Relaxed crystal structures

Tl2PbCr2O8 (R-3m), relaxed in r2SCAN+rVV10:
{"group": "R-3m", "cell": {"a": 5.687, "c": 21.507}, "sites": [["Tl", "6c", 0, 0, 0.1996], ["Pb", "3a", 0, 0, 0], ["Cr", "6c", 0, 0, 0.3969], ["O", "6c", 0, 0, 0.3214], ["O", "18h", 0.1583, 0.8417, 0.5779]]}

Tl2O (R-3m), relaxed in PBEsol:
{"group": "R-3m", "cell": {"a": 3.51, "c": 37.941}, "sites": [["O", "3a", 0, 0, 0], ["O", "3b", 0, 0, 0.5], ["Tl", "6c", 0, 0, 0.1271], ["Tl", "6c", 0, 0, 0.2937]]}

Tl2C6S (R-3m), relaxed in r2SCAN+rVV10:
{"group": "R-3m", "cell": {"a": 4.242, "c": 30.73}, "sites": [["C", "18f", 0.3334, 0, 0], ["S", "3b", 0, 0, 0.5], ["Tl", "6c", 0, 0, 0.1134]]}

TlC3F (R-3m), relaxed in r2SCAN+rVV10:
{"group": "R-3m", "cell": {"a": 4.249, "c": 30.495}, "sites": [["C", "18f", 0.3333, 0, 0], ["F", "6c", 0, 0, 0.1936], ["Tl", "6c", 0, 0, 0.114]]}

TlNi3CoO8 (R-3m), relaxed in r2SCAN+rVV10:
{"group": "R-3m", "cell": {"a": 5.548, "c": 19.835}, "sites": [["Co", "3a", 0, 0, 0], ["Ni", "9e", 0.5, 0, 0], ["Tl", "3b", 0, 0, 0.5], ["O", "6c", 0, 0, 0.2847], ["O", "18h", 0.168, 0.832, 0.0481]]}

TlCoPt3O8 (R-3m), relaxed in r2SCAN+rVV10:
{"group": "R-3m", "cell": {"a": 6.062, "c": 19.003}, "sites": [["Co", "3a", 0, 0, 0], ["Pt", "9e", 0.5, 0, 0], ["Tl", "3b", 0, 0, 0.5], ["O", "6c", 0, 0, 0.2807], ["O", "18h", 0.1598, 0.8402, 0.0505]]}

TlYZr3S8 (R-3m), relaxed in r2SCAN+rVV10:
{"group": "R-3m", "cell": {"a": 7.518, "c": 22.675}, "sites": [["Y", "3a", 0, 0, 0], ["Zr", "9e", 0.5, 0, 0], ["Tl", "3b", 0, 0, 0.5], ["S", "6c", 0, 0, 0.2704], ["S", "18h", 0.1737, 0.8263, 0.0639]]}

TlLuZr3S8 (R-3m), relaxed in r2SCAN+rVV10:
{"group": "R-3m", "cell": {"a": 7.453, "c": 22.666}, "sites": [["Lu", "3a", 0, 0, 0], ["Zr", "9e", 0.5, 0, 0], ["Tl", "3b", 0, 0, 0.5], ["S", "6c", 0, 0, 0.27], ["S", "18h", 0.1708, 0.8292, 0.0638]]}

TlLuZr3S8 (Cm), relaxed in r2SCAN+rVV10:
{"group": "Cm", "cell": {"a": 17.514, "b": 3.738, "c": 12.06, "beta": 128.16}, "sites": [["Tl", "2a", 0.508, 0, 0.947], ["Lu", "2a", 0.2073, 0, 0.8068], ["Zr", "2a", 0.8879, 0, 0.1441], ["Zr", "2a", 0.4107, 0, 0.5166], ["Zr", "2a", 0.6973, 0, 0.4437], ["S", "2a", 0.2677, 0, 0.0718], ["S", "2a", 0.8447, 0, 0.9015], ["S", "2a", 0.2231, 0, 0.3227], ["S", "2a", 0.8814, 0, 0.6363], ["S", "2a", 0.175, 0, 0.5617], ["S", "2a", 0.9315, 0, 0.3957], ["S", "2a", 0.5826, 0, 0.7442], ["S", "2a", 0.5146, 0, 0.223]]}

TlLuZr3S8 (P-3m1), relaxed in r2SCAN+rVV10:
{"group": "P-3m1", "cell": {"a": 7.443, "c": 7.581}, "sites": [["Lu", "1a", 0, 0, 0], ["Zr", "3e", 0.5, 0, 0], ["Tl", "1b", 0, 0, 0.5], ["S", "2d", "1/3", "2/3", 0.8108], ["S", "6i", 0.1718, 0.8282, 0.1915]]}
